Relaxed crystal structures

Nd2BC (C2/m), relaxed in rev-vdW-DF2:
{"group": "C2/m", "cell": {"a": 13.044, "b": 3.64, "c": 9.472, "beta": 130.87}, "sites": [["Nd", "4i", 0.0618, 0, 0.3595], ["Nd", "4i", 0.295, 0, 0.8814], ["B", "4i", 0.4241, 0, 0.3922], ["C", "4i", 0.3736, 0, 0.1978]]}

NdB (Cmcm), relaxed in rev-vdW-DF2:
{"group": "Cmcm", "cell": {"a": 3.68, "b": 13.79, "c": 3.178}, "sites": [["Nd", "4c", 0, 0.1256, 0.25], ["B", "4c", 0, 0.4814, 0.25]]}

Cs2AgZn2 (R-3m), relaxed in rev-vdW-DF2:
{"group": "R-3m", "cell": {"a": 4.626, "c": 33.295}, "sites": [["Cs", "6c", 0, 0, 0.4264], ["Ag", "3a", 0, 0, 0], ["Zn", "6c", 0, 0, 0.3224]]}

Cs2AgZn2 (R-3m), relaxed in r2SCAN+rVV10:
{"group": "R-3m", "cell": {"a": 4.562, "c": 33.633}, "sites": [["Cs", "6c", 0, 0, 0.4272], ["Ag", "3a", 0, 0, 0], ["Zn", "6c", 0, 0, 0.325]]}

Ca4S3 (Pm-3m), relaxed in rev-vdW-DF2:
{"group": "Pm-3m", "cell": {"a": 5.64}, "sites": [["Ca", "1a", 0, 0, 0], ["Ca", "3c", 0, 0.5, 0.5], ["S", "3d", 0.5, 0, 0]]}
